Relaxed surfaces of HfGe2O6 (P42/mnm)

Miller indices refer to the conventional cell with roughly a = 4.6 Å, c = 9.0 Å. A slab's termination, or an adsorbate's site, needn't be the most stable one. Unless it was free, the lattice is the bulk crystal's, which may come from another functional.

A (101) slab with H2O added as an adsorbate (16 Ge, 2 H, 8 Hf and 49 O atoms), relaxed in r2SCAN with the first 36 atoms held:
75
Lattice="9.1384 0 0 0 10.0543 0 0 0 22.1692" pbc="T T F"
O 1.781 1.683 6.103
O 6.35 1.683 6.103
O 0.504 6.71 6.103
O 5.073 6.71 6.103
O 3.708 3.872 6.346
O 8.277 3.872 6.346
O 3.146 8.899 6.346
O 7.715 8.899 6.346
Ge 2.345 0.246 6.883
Ge 6.914 0.246 6.883
Ge 4.509 5.273 6.883
Ge 9.078 5.273 6.883
Hf 2.338 2.967 7.546
Hf 6.907 2.967 7.546
Hf 4.516 7.994 7.546
Hf 9.085 7.994 7.546
O 1.354 4.744 7.817
O 5.923 4.744 7.817
O 0.93 9.772 7.817
O 5.5 9.772 7.817
O 3.331 1.196 8.051
O 7.9 1.196 8.051
O 3.523 6.223 8.051
O 8.092 6.223 8.051
O 0.857 2.28 9.004
O 5.427 2.28 9.004
O 1.427 7.308 9.004
O 5.996 7.308 9.004
Ge 0.007 0.584 9.315
Ge 4.576 0.584 9.315
O 3.245 3.933 9.251
O 7.814 3.933 9.251
Ge 2.278 5.611 9.315
Ge 6.847 5.611 9.315
O 3.609 8.96 9.251
O 8.178 8.96 9.251
Ge 0 3.237 10.355
Ge 4.558 3.24 10.355
O 0.964 4.912 10.425
O 5.533 4.918 10.412
Ge 2.294 8.279 10.352
Ge 6.837 8.276 10.355
O 1.324 9.956 10.445
O 5.897 9.962 10.408
O 3.71 1.542 10.684
O 8.281 1.552 10.658
O 3.139 6.572 10.662
O 7.697 6.573 10.671
O 1.246 2.605 11.628
O 5.804 2.634 11.62
O 1.045 7.655 11.619
O 5.59 7.687 11.633
O 3.642 4.125 11.839
O 8.213 4.101 11.849
O 3.221 9.122 11.815
O 7.776 9.135 11.808
Hf 6.823 0.872 12.101
Hf 0.033 5.892 12.113
Hf 4.631 5.91 12.104
Hf 2.263 0.838 12.195
Ge 2.21 3.617 12.749
Ge 0.026 8.605 12.747
Ge 6.789 3.588 12.781
Ge 4.586 8.625 12.849
O 1.409 5.008 13.314
O 6.001 4.997 13.316
O 0.762 10.032 13.321
O 5.526 9.977 13.312
O 2.779 2.227 13.6
O 7.347 2.156 13.574
O 4.059 7.148 13.579
O 8.614 7.181 13.56
O 3.189 9.857 14.335
H 2.327 9.716 14.749
H 3.613 0.564 14.753

A (101) slab (16 Ge, 8 Hf and 48 O atoms), relaxed in HSE06+D4 with the first 36 atoms held:
72
Lattice="9.1384 0 0 0 10.0543 0 0 0 22.1692" pbc="T T F"
O 1.781 1.683 6.103
O 6.35 1.683 6.103
O 0.504 6.71 6.103
O 5.073 6.71 6.103
O 3.708 3.872 6.346
O 8.277 3.872 6.346
O 3.146 8.899 6.346
O 7.715 8.899 6.346
Ge 2.345 0.246 6.883
Ge 6.914 0.246 6.883
Ge 4.509 5.273 6.883
Ge 9.078 5.273 6.883
Hf 2.338 2.967 7.546
Hf 6.907 2.967 7.546
Hf 4.516 7.994 7.546
Hf 9.085 7.994 7.546
O 1.354 4.744 7.817
O 5.923 4.744 7.817
O 0.93 9.772 7.817
O 5.5 9.772 7.817
O 3.331 1.196 8.051
O 7.9 1.196 8.051
O 3.523 6.223 8.051
O 8.092 6.223 8.051
O 0.857 2.28 9.004
O 5.427 2.28 9.004
O 1.427 7.308 9.004
O 5.996 7.308 9.004
Ge 0.007 0.584 9.315
Ge 4.576 0.584 9.315
O 3.245 3.933 9.251
O 7.814 3.933 9.251
Ge 2.278 5.611 9.315
Ge 6.847 5.611 9.315
O 3.609 8.96 9.251
O 8.178 8.96 9.251
Ge 4.563 3.242 10.34
Ge 9.133 3.242 10.34
Ge 2.29 8.269 10.34
Ge 6.86 8.269 10.34
O 0.961 4.917 10.401
O 5.53 4.917 10.401
O 1.324 9.944 10.401
O 5.893 9.944 10.401
O 3.717 1.545 10.654
O 8.286 1.545 10.654
O 3.137 6.573 10.654
O 7.706 6.573 10.654
O 1.245 2.635 11.589
O 5.814 2.635 11.589
O 1.04 7.662 11.589
O 5.609 7.662 11.589
O 3.648 4.109 11.83
O 8.217 4.109 11.83
O 3.206 9.136 11.83
O 7.775 9.136 11.83
Hf 2.225 0.862 12.095
Hf 6.794 0.862 12.095
Hf 0.059 5.889 12.095
Hf 4.629 5.889 12.095
Ge 2.229 3.582 12.75
Ge 6.798 3.582 12.75
Ge 0.056 8.609 12.75
Ge 4.625 8.609 12.75
O 1.431 4.982 13.283
O 6 4.982 13.283
O 0.854 10.009 13.283
O 5.423 10.009 13.283
O 2.784 2.149 13.531
O 7.353 2.149 13.531
O 4.07 7.176 13.531
O 8.639 7.176 13.531

A (101) slab with H2O added as an adsorbate (16 Ge, 2 H, 8 Hf and 49 O atoms), relaxed in HSE06+D4 with the first 36 atoms held:
75
Lattice="9.1384 0 0 0 10.0543 0 0 0 22.1692" pbc="T T F"
O 1.781 1.683 6.103
O 6.35 1.683 6.103
O 0.504 6.71 6.103
O 5.073 6.71 6.103
O 3.708 3.872 6.346
O 8.277 3.872 6.346
O 3.146 8.899 6.346
O 7.715 8.899 6.346
Ge 2.345 0.246 6.883
Ge 6.914 0.246 6.883
Ge 4.509 5.273 6.883
Ge 9.078 5.273 6.883
Hf 2.338 2.967 7.546
Hf 6.907 2.967 7.546
Hf 4.516 7.994 7.546
Hf 9.085 7.994 7.546
O 1.354 4.744 7.817
O 5.923 4.744 7.817
O 0.93 9.772 7.817
O 5.5 9.772 7.817
O 3.331 1.196 8.051
O 7.9 1.196 8.051
O 3.523 6.223 8.051
O 8.092 6.223 8.051
O 0.857 2.28 9.004
O 5.427 2.28 9.004
O 1.427 7.308 9.004
O 5.996 7.308 9.004
Ge 0.007 0.584 9.315
Ge 4.576 0.584 9.315
O 3.245 3.933 9.251
O 7.814 3.933 9.251
Ge 2.278 5.611 9.315
Ge 6.847 5.611 9.315
O 3.609 8.96 9.251
O 8.178 8.96 9.251
Ge 0.018 3.25 10.34
Ge 4.562 3.252 10.338
Ge 2.295 8.267 10.341
Ge 6.853 8.264 10.341
O 0.957 4.933 10.39
O 5.529 4.928 10.429
O 1.321 9.943 10.397
O 5.89 9.937 10.408
O 7.706 6.579 10.647
O 3.722 1.546 10.652
O 8.3 1.547 10.659
O 3.138 6.57 10.673
O 5.816 2.636 11.592
O 1.271 2.664 11.603
O 5.602 7.638 11.601
O 1.044 7.666 11.593
O 3.643 4.096 11.797
O 8.229 4.107 11.789
O 7.771 9.13 11.83
O 3.205 9.154 11.818
Hf 2.218 0.886 12.08
Hf 6.815 0.869 12.086
Hf 0.039 5.902 12.076
Hf 4.6 5.867 12.17
Ge 6.834 3.582 12.714
Ge 0.06 8.618 12.747
Ge 4.64 8.647 12.715
Ge 2.269 3.601 12.811
O 1.343 4.955 13.272
O 6.105 5.009 13.279
O 0.848 10.023 13.278
O 5.438 10.036 13.275
O 2.79 2.131 13.545
O 7.373 2.159 13.526
O 8.651 7.189 13.54
O 4.08 7.259 13.565
O 3.694 4.854 14.33
H 4.557 4.694 14.727
H 3.327 5.651 14.73
